Relaxed structures: I4/mmm Rb2HgO2(101) on P63/mmc Li3P(0001)

2 cells of Rb2HgO2(101) on 4 of Li3P(0001), with [010] along [11-20]; the film is strained by +3.3% and −1.5% in the plane and −0.1% along its normal. The learned potential PET-MAD placed the film on the substrate, for up to three pairs of terminations. DFT then relaxed up to 6 Å on each side of the interface, with the rest of the substrate held and the rest of the film rigid, and the same atoms of each slab alone.

The interface (10 Hg, 72 Li, 20 O, 24 P and 20 Rb atoms), relaxed in r2SCAN+rVV10:
146
Lattice="4.221 0 0 0 14.6221 0 0 0 53.76" pbc="T T F"
Li 2.112 1.22 6.509
Li 0.001 4.876 6.509
Li 2.112 8.531 6.509
Li 0.001 12.187 6.509
P 4.22 2.437 7.644
P 2.11 6.093 7.644
P 4.22 9.748 7.644
P 2.11 13.404 7.644
Li 0 0 7.757
Li 2.11 3.655 7.757
Li 0 7.311 7.757
Li 2.11 10.966 7.757
Li 2.109 1.218 8.933
Li 4.219 4.874 8.933
Li 2.109 8.529 8.933
Li 4.219 12.185 8.933
Li 4.219 2.437 10.168
Li 2.108 6.093 10.168
Li 4.219 9.748 10.168
Li 2.108 13.404 10.168
Li 0 0 11.407
P 2.111 1.219 11.407
Li 2.111 3.656 11.407
P 0 4.874 11.407
Li 0 7.311 11.407
P 2.111 8.53 11.407
Li 2.111 10.967 11.407
P 0 12.185 11.407
Li 0 2.437 12.658
Li 2.111 6.093 12.658
Li 0 9.748 12.658
Li 2.111 13.404 12.658
Li 2.111 1.219 13.922
Li 0 4.874 13.922
Li 2.111 8.53 13.922
Li 0 12.185 13.922
Li 0 0 15.174
P 0 2.437 15.174
Li 2.111 3.656 15.174
P 2.111 6.093 15.174
Li 0 7.311 15.174
P 0 9.748 15.174
Li 2.111 10.967 15.174
P 2.111 13.404 15.174
Li 2.111 1.219 16.425
Li 0 4.874 16.425
Li 2.111 8.53 16.425
Li 0 12.185 16.425
Li 0 2.437 17.689
Li 2.111 6.093 17.689
Li 0 9.748 17.689
Li 2.111 13.404 17.689
Li 0 0 18.94
P 2.111 1.219 18.94
Li 2.111 3.656 18.94
P 0 4.874 18.94
Li 0 7.311 18.94
P 2.111 8.53 18.94
Li 2.111 10.967 18.94
P 0 12.185 18.94
Li 0 2.437 20.192
Li 2.111 6.093 20.192
Li 0 9.748 20.192
Li 2.111 13.404 20.192
Li 2.111 1.219 21.456
Li 0 4.874 21.456
Li 2.111 8.53 21.456
Li 0 12.185 21.456
Li 4.219 0.003 22.663
P 4.215 2.432 22.666
Li 2.105 3.66 22.726
P 2.108 6.099 22.727
Li 0.003 7.314 22.664
P 0.006 9.742 22.665
Li 2.117 10.971 22.725
P 2.114 13.411 22.726
Li 2.09 1.165 23.947
Li 2.132 8.477 23.947
Li 4.202 4.939 23.963
Li 0.02 12.251 23.961
Li 4.194 2.485 25.087
Li 0.028 9.8 25.084
Li 2.114 6.058 25.348
Li 2.111 13.368 25.346
Li 2.052 3.691 26.295
Li 2.171 11.003 26.301
Li 0.013 7.258 26.397
Li 4.213 14.57 26.398
P 2.058 1.256 26.492
P 4.157 4.831 26.47
P 2.168 8.567 26.491
P 0.066 12.142 26.467
Li 4.09 2.361 27.39
Li 0.136 9.671 27.385
Li 2.036 6.513 28.07
Li 2.2 13.819 28.07
Rb 1.346 3.828 29.486
Rb 2.924 11.139 29.498
O 1.484 6.44 29.856
O 2.768 13.75 29.852
Hg 3.13 0.976 30.408
Hg 1.131 8.289 30.416
O 3.446 2.818 31.049
O 0.824 10.131 31.06
Rb 3.392 5.564 31.694
Rb 0.871 12.877 31.699
Rb 1.167 2.649 33.111
Rb 3.096 9.958 33.117
O 1.167 5.337 33.664
O 3.098 12.647 33.665
Hg 1.074 7.185 34.331
Hg 3.185 14.496 34.331
O 3.179 1.678 35.078
O 1.069 8.989 35.078
Rb 3.186 4.383 35.572
Rb 1.076 11.694 35.572
Rb 1.07 1.565 37.011
Rb 3.18 8.876 37.011
O 1.081 4.274 37.506
O 3.191 11.585 37.506
Hg 1.074 6.075 38.255
Hg 3.185 13.386 38.255
O 3.179 0.568 39.002
O 1.069 7.879 39.002
Rb 3.186 3.274 39.497
Rb 1.076 10.585 39.497
Rb 1.07 0.456 40.935
Rb 3.18 7.767 40.935
O 1.081 3.164 41.43
O 3.191 10.475 41.43
Hg 1.074 4.965 42.179
Hg 3.185 12.277 42.179
O 1.065 6.835 42.792
O 3.176 14.146 42.792
Rb 3.185 2.155 43.466
Rb 1.074 9.466 43.466
Rb 3.177 6.58 44.774
Rb 1.067 13.892 44.774
O 1.08 1.907 45.674
O 3.19 9.218 45.674
Hg 1.075 3.843 46.115
Hg 3.185 11.154 46.115
O 1.066 5.75 46.479
O 3.177 13.061 46.479
Rb 3.19 0.911 47.278
Rb 1.08 8.222 47.278

The strained slab of I4/mmm Rb2HgO2(101) alone (10 Hg, 20 O and 20 Rb atoms), relaxed in r2SCAN+rVV10:
50
Lattice="4.221 0 0 0 14.6221 0 0 0 32" pbc="T T F"
Rb 1.072 3.903 7.026
Rb 3.184 11.212 7.027
O 1.078 6.371 7.792
O 3.19 13.681 7.789
Hg 3.186 0.965 8.163
Hg 1.075 8.276 8.165
O 3.182 2.905 8.585
O 1.073 10.216 8.587
Rb 3.187 5.551 9.494
Rb 1.078 12.863 9.493
Rb 1.073 2.648 10.79
Rb 3.184 9.959 10.792
O 1.079 5.284 11.465
O 3.19 12.596 11.464
Hg 1.076 7.15 12.082
Hg 3.187 14.461 12.082
O 3.181 1.643 12.829
O 1.071 8.954 12.829
Rb 3.188 4.349 13.323
Rb 1.078 11.66 13.323
Rb 1.072 1.531 14.761
Rb 3.182 8.842 14.761
O 1.083 4.239 15.256
O 3.193 11.55 15.256
Hg 1.076 6.04 16.006
Hg 3.187 13.352 16.006
O 3.181 0.534 16.753
O 1.071 7.845 16.753
Rb 3.188 3.239 17.247
Rb 1.078 10.55 17.247
Rb 1.072 0.421 18.685
Rb 3.182 7.732 18.685
O 1.083 3.13 19.181
O 3.193 10.441 19.181
Hg 1.076 4.931 19.93
Hg 3.187 12.242 19.93
O 1.067 6.8 20.542
O 3.178 14.111 20.542
Rb 3.187 2.12 21.216
Rb 1.076 9.431 21.216
Rb 3.179 6.546 22.524
Rb 1.069 13.857 22.524
O 1.082 1.872 23.424
O 3.192 9.183 23.424
Hg 1.077 3.808 23.866
Hg 3.187 11.119 23.866
O 1.068 5.716 24.23
O 3.179 13.027 24.23
Rb 3.192 0.876 25.029
Rb 1.082 8.187 25.029
